Relaxed structures: I4/mcm CsN3(112) on P42/mnm TiO2(100)

1 cell of CsN3(112) on 4 of TiO2(100), with [11-1] along [001]; the film is strained by −0.1% and −2.8% in the plane and +1.1% along its normal. The learned potential PET-MAD placed the film on the substrate, for up to three pairs of terminations. DFT then relaxed up to 6 Å on each side of the interface, with the rest of the substrate held and the rest of the film rigid, and the same atoms of each slab alone.

The interface (12 Cs, 36 N, 64 O and 32 Ti atoms), relaxed in r2SCAN+rVV10:
144
Lattice="5.9148 0 0 0 9.175 0 0 0 50.4" pbc="T T F"
O 2.956 1.715 7.292
O 5.913 1.715 7.292
O 2.956 6.302 7.292
O 5.913 6.302 7.292
Ti 1.475 2.211 8.267
Ti 4.433 2.211 8.267
Ti 1.475 6.798 8.267
Ti 4.433 6.798 8.267
O 0.003 3.413 9.048
O 2.96 3.413 9.048
O 0.003 8 9.048
O 2.96 8 9.048
O 1.48 1.005 9.635
O 4.437 1.005 9.635
O 1.48 5.592 9.635
O 4.437 5.592 9.635
Ti 2.948 4.555 10.508
Ti 5.905 4.555 10.508
Ti 2.948 9.142 10.508
Ti 5.905 9.142 10.508
O 1.478 3.74 11.403
O 4.436 3.74 11.403
O 1.478 8.327 11.403
O 4.436 8.327 11.403
O 0.001 1.45 11.917
O 2.958 1.45 11.917
O 0.001 6.037 11.917
O 2.958 6.037 11.917
Ti 1.479 2.294 12.822
Ti 4.436 2.294 12.822
Ti 1.479 6.881 12.822
Ti 4.436 6.881 12.822
O 0 3.192 13.72
O 2.957 3.192 13.72
O 0 7.779 13.72
O 2.957 7.779 13.72
O 1.479 0.898 14.217
O 4.436 0.898 14.217
O 1.479 5.485 14.217
O 4.436 5.485 14.217
Ti 0 0 15.116
Ti 2.957 0 15.116
Ti 0 4.588 15.116
Ti 2.957 4.588 15.116
O 1.479 3.689 16.013
O 4.436 3.689 16.013
O 1.479 8.277 16.013
O 4.436 8.277 16.013
O 0 1.396 16.511
O 2.957 1.396 16.511
O 0 5.983 16.511
O 2.957 5.983 16.511
Ti 1.479 2.294 17.409
Ti 4.436 2.294 17.409
Ti 1.479 6.881 17.409
Ti 4.436 6.881 17.409
O 0 3.192 18.307
O 2.957 3.192 18.307
O 0 7.779 18.307
O 2.957 7.779 18.307
O 1.479 0.898 18.805
O 4.436 0.898 18.805
O 1.479 5.485 18.805
O 4.436 5.485 18.805
Ti 0 0 19.703
Ti 2.957 0 19.703
Ti 0 4.588 19.703
Ti 2.957 4.588 19.703
O 1.487 3.713 20.593
O 4.431 3.713 20.593
O 1.487 8.301 20.592
O 4.432 8.302 20.589
O 2.96 1.421 21.131
O 5.912 1.407 21.139
O 2.957 6.01 21.126
O 5.913 5.992 21.129
Ti 1.484 2.261 22.003
Ti 4.393 2.296 22.033
Ti 1.463 6.834 21.98
Ti 4.369 6.9 22.047
O 0.001 3.294 22.813
O 0.002 7.883 22.798
O 2.959 3.306 22.906
O 2.964 7.895 22.903
O 1.487 1.104 23.488
O 4.443 1.106 23.497
O 1.48 5.688 23.481
O 4.442 5.691 23.484
Ti 5.912 4.516 24.131
Ti 0.013 9.096 24.123
Ti 2.949 4.562 24.389
Ti 2.973 9.149 24.401
O 1.403 3.918 25.203
O 4.505 3.917 25.195
O 1.415 8.483 25.177
O 4.527 8.485 25.188
N 2.966 1.278 26.216
N 2.96 5.928 26.171
N 2.645 0.661 27.178
N 3.003 5.321 27.186
Cs 5.832 2.307 27.255
Cs 0.022 6.923 27.275
N 2.285 0.083 28.123
N 3.053 4.744 28.202
N 5.214 0.083 29.506
N 0.078 3.525 30.292
N 0.076 4.703 30.333
N 0.083 0.114 30.383
Cs 3.047 2.365 30.364
N 0.072 5.88 30.371
Cs 3.048 7.115 30.41
N 0.868 0.142 31.262
N 2.578 4.718 32.607
N 3.444 0.131 33.416
N 3.454 1.299 33.388
Cs 0.49 2.426 33.42
N 3.443 4.718 33.415
Cs 0.482 7.01 33.411
N 3.432 8.139 33.443
N 4.309 4.718 34.222
N 0.036 0.131 35.652
N 0.911 5.886 36.433
N 0.901 0.13 36.459
Cs 3.855 2.423 36.456
N 0.89 3.551 36.488
N 0.901 4.719 36.46
Cs 3.863 7.014 36.465
N 1.767 0.131 37.267
N 3.435 4.71 38.702
Cs 1.208 2.429 39.522
Cs 1.194 6.982 39.498
N 4.152 0.13 39.625
N 4.161 1.306 39.61
N 4.174 4.704 39.616
N 4.142 8.13 39.634
N 4.917 4.7 40.529
N 0.649 0.109 41.737
N 1.63 0.105 42.395
N 1.688 5.878 42.447
N 1.671 3.526 42.513
N 1.679 4.702 42.477
Cs 4.613 2.383 42.687
Cs 4.624 7.011 42.691
N 2.599 0.102 43.047

The strained slab of I4/mcm CsN3(112) alone (12 Cs and 36 N atoms), relaxed in r2SCAN+rVV10:
48
Lattice="5.9148 0 0 0 9.175 0 0 0 30.24" pbc="T T F"
N 1.632 4.727 6.997
Cs 5.545 2.452 7.408
Cs 5.537 6.994 7.41
N 2.558 0.133 7.578
N 2.566 1.311 7.552
N 2.55 8.13 7.6
N 2.596 4.725 7.663
N 3.57 4.723 8.334
N 5.24 0.134 9.548
N 0.107 5.889 10.446
N 0.083 0.129 10.45
Cs 3.043 2.397 10.53
N 0.094 3.534 10.457
N 0.1 4.712 10.45
Cs 3.056 7.034 10.552
N 0.836 0.123 11.355
N 2.519 4.705 12.774
N 3.385 0.118 13.582
N 3.395 1.285 13.555
Cs 0.432 2.413 13.587
N 3.385 4.704 13.581
Cs 0.423 6.997 13.578
N 3.374 8.125 13.61
N 4.25 4.705 14.389
N 5.892 0.117 15.819
N 0.842 0.117 16.626
Cs 3.796 2.409 16.623
N 0.843 4.705 16.627
N 0.853 5.873 16.599
Cs 3.804 7 16.632
N 0.832 3.538 16.655
N 1.708 0.117 17.433
N 3.376 4.696 18.869
Cs 1.15 2.416 19.689
Cs 1.136 6.969 19.665
N 4.093 0.117 19.792
N 4.103 1.292 19.777
N 4.115 4.69 19.783
N 4.083 8.116 19.8
N 4.858 4.686 20.696
N 0.59 0.095 21.904
N 1.571 0.092 22.562
N 1.62 4.689 22.644
N 1.629 5.864 22.614
N 1.612 3.513 22.68
Cs 4.554 2.369 22.854
Cs 4.565 6.998 22.858
N 2.541 0.089 23.214
